Relaxed structures from a DFT study of these cases:
- solid Ir(C6H10)(C5H5) (C6H10 has SMILES C=CCCC=C); molecular crystal, 2 formula units per primitive cell, hypothetical packing copied from the Co analogue, an ordered model of a disordered crystal
- gaseous Ir(C6H10)(C5H5) (C6H10 has SMILES C=CCCC=C); 2 formula units per primitive cell, hypothetical packing copied from the Co analogue, an ordered model of a disordered crystal

They can include metastable forms, forms that only their symmetry keeps from distorting, and reference structures, such as a clean host or a free molecule. Many lattices were held, and may come from another functional.

The crystal (Ir(C6H10)(C5H5)), relaxed in rev-vdW-DF2 with the lattice free:
{"group": "Pc", "cell": {"a": 5.62, "b": 12.819, "c": 8.017, "beta": 124.57}, "sites": [["C", "2a", 0.0026, 0.2138, 0.152], ["C", "2a", 0.0454, 0.0977, 0.1409], ["C", "2a", 0.3473, 0.1746, 0.7281], ["C", "2a", 0.501, 0.3915, 0.595], ["C", "2a", 0.5915, 0.4514, 0.7715], ["C", "2a", 0.6078, 0.1201, 0.7884], ["C", "2a", 0.7518, 0.3443, 0.6193], ["C", "2a", 0.7567, 0.0497, 0.9744], ["C", "2a", 0.7576, 0.255, 0.1454], ["C", "2a", 0.8984, 0.4369, 0.9108], ["C", "2a", 0.9987, 0.3728, 0.8137], ["H", "2a", 0.0309, 0.4736, 0.0589], ["H", "2a", 0.136, 0.0591, 0.2893], ["H", "2a", 0.1897, 0.1933, 0.5677], ["H", "2a", 0.2044, 0.259, 0.236], ["H", "2a", 0.2056, 0.0866, 0.1038], ["H", "2a", 0.2212, 0.35, 0.876], ["H", "2a", 0.2503, 0.1614, 0.8126], ["H", "2a", 0.2788, 0.3828, 0.4637], ["H", "2a", 0.4571, 0.4985, 0.7997], ["H", "2a", 0.6014, 0.2013, 0.1403], ["H", "2a", 0.6156, 0.0415, 0.0285], ["H", "2a", 0.6433, 0.0999, 0.6713], ["H", "2a", 0.7523, 0.2946, 0.5093], ["H", "2a", 0.7828, 0.3281, 0.2254], ["H", "2a", 0.7873, 0.0298, 0.4359], ["Ir", "2a", 0.7019, 0.2814, 0.8647]]}

A free molecule (11 C, 15 H and 1 Ir atoms), relaxed in rev-vdW-DF2:
27
pbc="F F F"
H -2.084 0.904 2.707
H -1.529 2.031 1.452
H 0.195 0.062 3.051
H 0.352 1.82 2.994
H -1.614 -2.164 0.419
H -0.563 -1.674 1.831
H 1.632 -1.253 1.689
H 2.706 -0.416 0.462
H -2.475 0.138 0.202
H 1.498 1.729 0.861
H -0.221 -2.434 -2.526
H -2.004 -0.391 -2.46
H 2.253 -1.386 -2.303
H -0.613 1.949 -2.297
H 2.027 1.311 -2.14
C -1.354 1.03 1.884
C 0.086 0.937 2.389
C -1.064 -1.355 0.911
C 1.734 -0.438 0.965
C -1.565 -0.008 0.798
C 1.031 0.795 1.199
C 0.022 -1.378 -2.443
C -0.923 -0.293 -2.378
C 1.322 -0.825 -2.331
C -0.192 0.948 -2.286
C 1.2 0.608 -2.215
Ir 0.144 -0.246 -0.434
